Relaxed surfaces of AlVFe2 (Fm-3m)

Miller indices refer to the conventional cell with roughly a = 5.7 Å. A slab's termination, or an adsorbate's site, needn't be the most stable one. Unless it was free, the lattice is the bulk crystal's, which may come from another functional.

A (110) slab (4 Al, 8 Fe and 4 V atoms), relaxed in RPBE:
16
Lattice="4.0615 0 0 0 5.7439 0 0 0 20.6523" pbc="T T F"
Al 0 0 7.092
Fe 2.031 1.404 7.379
V 0 2.872 7.384
Fe 2.031 4.34 7.379
V 2.031 0 9.257
Fe 0 1.436 9.281
Al 2.031 2.872 9.344
Fe 0 4.308 9.281
Al 0 0 11.308
Fe 2.031 1.436 11.372
V 0 2.872 11.396
Fe 2.031 4.308 11.372
V 2.031 0 13.268
Fe 0 1.468 13.273
Fe 0 4.276 13.273
Al 2.031 2.872 13.561

A (110) slab with H added as an adsorbate (8 Al, 16 Fe, 1 H and 8 V atoms), relaxed in RPBE with the first 16 atoms held:
33
Lattice="4.0615 5.7439 0 -4.0615 5.7439 0 0 0 20.6523" pbc="T T F"
Al 0 0 5.842
Al 0 5.744 5.842
V 0 2.872 6.134
Fe -2.031 4.34 6.129
Fe 2.031 4.34 6.129
Fe -2.031 7.148 6.129
Fe 2.031 7.148 6.129
V 0 8.616 6.134
Fe 0 1.436 8.031
Fe 0 4.308 8.031
V -2.031 5.744 8.007
V 2.031 5.744 8.007
Fe 0 7.18 8.031
Fe 0 10.052 8.031
Al -2.031 2.872 8.094
Al 2.031 2.872 8.094
Al 4.06 5.744 10.048
V 0 2.876 10.134
Fe -2.031 4.308 10.126
Fe 2.03 4.305 10.125
Al 0.001 5.744 10.067
Fe -2.031 7.18 10.126
Fe 2.03 7.182 10.125
V 0 8.611 10.134
Fe 0 1.468 12.015
V -2.076 5.744 12.034
V 2.076 5.744 12.03
Fe 0 10.02 12.015
Fe 0.009 4.279 12.056
Fe 0.009 7.209 12.056
Al -2.028 2.878 12.317
Al -2.028 8.61 12.317
H -0.343 5.744 12.967

A (110) slab with H added as an adsorbate (8 Al, 16 Fe, 1 H and 8 V atoms), relaxed in RPBE with the first 16 atoms held:
33
Lattice="4.0615 5.7439 0 -4.0615 5.7439 0 0 0 20.6523" pbc="T T F"
Al 0 0 5.842
Al 0 5.744 5.842
V 0 2.872 6.134
Fe -2.031 4.34 6.129
Fe 2.031 4.34 6.129
Fe -2.031 7.148 6.129
Fe 2.031 7.148 6.129
V 0 8.616 6.134
Fe 0 1.436 8.031
Fe 0 4.308 8.031
V -2.031 5.744 8.007
V 2.031 5.744 8.007
Fe 0 7.18 8.031
Fe 0 10.052 8.031
Al -2.031 2.872 8.094
Al 2.031 2.872 8.094
Al 0 0 10.055
V 0 2.87 10.127
Fe -2.028 4.309 10.128
Fe 2.028 4.309 10.128
Al 0 5.744 10.064
Fe -2.028 7.179 10.128
Fe 2.028 7.179 10.128
V 0 8.618 10.127
Fe 0 1.466 12.016
Fe 0 4.257 12.046
V -2.056 5.744 12.042
V 2.056 5.744 12.042
Fe 0 7.231 12.047
Fe 0 10.021 12.016
Al -2.031 2.872 12.319
Al 2.031 2.872 12.319
H 0 5.744 12.952
